Relaxed structures: RbWN2F

In RbWN2F, every N atom was replaced by P or As. Each began in the structure of RbWN2F, and the atoms and the lattice relaxed within its symmetry.

RbWN2F (P4/mmm), relaxed in PBE (Quantum ESPRESSO):
{"group": "P4/mmm", "cell": {"a": 3.986, "c": 4.416}, "sites": [["F", "1b", 0, 0, 0.5], ["N", "2f", 0, 0.5, 0], ["Rb", "1d", 0.5, 0.5, 0.5], ["W", "1a", 0, 0, 0]]}

RbWN2F (P4/mmm), relaxed in optB86b-vdW (VASP):
{"group": "P4/mmm", "cell": {"a": 3.975, "c": 4.353}, "sites": [["F", "1b", 0, 0, 0.5], ["N", "2f", 0, 0.5, 0], ["Rb", "1d", 0.5, 0.5, 0.5], ["W", "1a", 0, 0, 0]]}

RbWP2F (P4/mmm), unstable to distortion according to a learned potential, relaxed in PBE (Quantum ESPRESSO):
{"group": "P4/mmm", "cell": {"a": 4.736, "c": 4.557}, "sites": [["F", "1b", 0, 0, 0.5], ["P", "2f", 0, 0.5, 0], ["Rb", "1d", 0.5, 0.5, 0.5], ["W", "1a", 0, 0, 0]]}

RbWP2F (P4/mmm), unstable to distortion according to a learned potential, relaxed in optB86b-vdW (VASP):
{"group": "P4/mmm", "cell": {"a": 4.734, "c": 4.456}, "sites": [["F", "1b", 0, 0, 0.5], ["P", "2f", 0, 0.5, 0], ["Rb", "1d", 0.5, 0.5, 0.5], ["W", "1a", 0, 0, 0]]}

RbWAs2F (P4/mmm), unstable to distortion according to a learned potential, relaxed in PBE (Quantum ESPRESSO):
{"group": "P4/mmm", "cell": {"a": 4.967, "c": 4.474}, "sites": [["As", "2f", 0, 0.5, 0], ["F", "1b", 0, 0, 0.5], ["Rb", "1d", 0.5, 0.5, 0.5], ["W", "1a", 0, 0, 0]]}

RbWAs2F (P4/mmm), unstable to distortion according to a learned potential, relaxed in optB86b-vdW (VASP):
{"group": "P4/mmm", "cell": {"a": 4.957, "c": 4.376}, "sites": [["As", "2f", 0, 0.5, 0], ["F", "1b", 0, 0, 0.5], ["Rb", "1d", 0.5, 0.5, 0.5], ["W", "1a", 0, 0, 0]]}
